Relaxed point defects in Ag2Al2Te3S (C2)

Each is one defect in a periodic cell, named by the atoms that it adds and removes. Nearby atoms may have rearranged, and its site needn't be the most stable one. Unless it was free, the lattice is the bulk crystal's, which may come from another functional.

One Ag vacancy (Ag15Al16S8Te24), relaxed in r2SCAN+rVV10:
63
Lattice="0 -12.5045 0 -10.1716 6.2522 -5.4754 15.6909 -12.5045 -5.4502" pbc="T T T"
Te 5.506 -8.136 -10.919
Ag 3.621 -12.507 -10.016
Ag 3.628 -6.217 -9.966
Te 8.015 -17.365 -9.472
Te 1.542 -14.251 -9.474
Te 7.981 -11.108 -9.451
Te 1.552 -7.998 -9.464
Al 5.949 -15.889 -8.806
Al -0.486 -12.741 -8.822
Al -0.484 -6.493 -8.825
Al 5.984 -9.567 -8.745
S 10.588 -20.197 -8.177
S 10.61 -13.929 -8.175
S 4.141 -10.809 -8.182
S 4.182 -17.095 -8.108
Al 8.71 -19.03 -7.553
Al 8.756 -12.741 -7.553
Al 2.354 -3.385 -7.582
Al 2.321 -9.595 -7.507
Te 6.754 -14.272 -6.89
Te 0.282 -11.119 -6.903
Te 6.541 -7.804 -6.91
Te 0.292 -4.873 -6.912
Ag -1.802 -9.38 -6.365
Ag -1.792 -3.131 -6.386
Ag 11.137 -15.635 -6.333
Ag 4.689 -12.507 -6.341
Ag 11.13 -9.391 -6.339
Te 9.219 -17.497 -5.457
Te 2.762 -14.377 -5.46
Te 2.934 -8.088 -5.459
Te -3.701 -5.013 -5.469
Te -10.156 -1.865 -5.472
Te -3.719 1.253 -5.491
Te 9.193 -11.231 -5.448
Ag 7.264 -9.291 -4.702
Ag 0.849 -12.518 -4.563
Ag 0.944 -6.329 -4.612
Ag -5.603 -3.123 -4.564
Ag -5.624 3.121 -4.569
Ag 7.199 -15.729 -4.517
Te 5.155 -5.041 -4.188
Te 5.255 -11.105 -3.998
Te -1.203 -7.995 -4.02
Te -1.231 -1.759 -4.024
Al 3.191 -9.617 -3.368
Al -3.249 -6.508 -3.353
Al 3.28 -3.428 -3.393
Al -3.243 -0.229 -3.37
S 7.841 -13.961 -2.752
S 1.391 -4.576 -2.758
S 1.373 -10.835 -2.708
S 7.838 -7.687 -2.743
Al 5.982 -6.462 -2.165
Al 6.008 -12.758 -2.114
Al -0.462 -9.622 -2.1
Al -0.439 -3.377 -2.111
Te 3.993 -14.283 -1.469
Te 3.995 -8.008 -1.438
Te -2.478 -4.876 -1.448
Te -2.482 1.369 -1.436
Ag 1.92 -12.541 -0.864
Ag 1.935 -6.239 -0.897
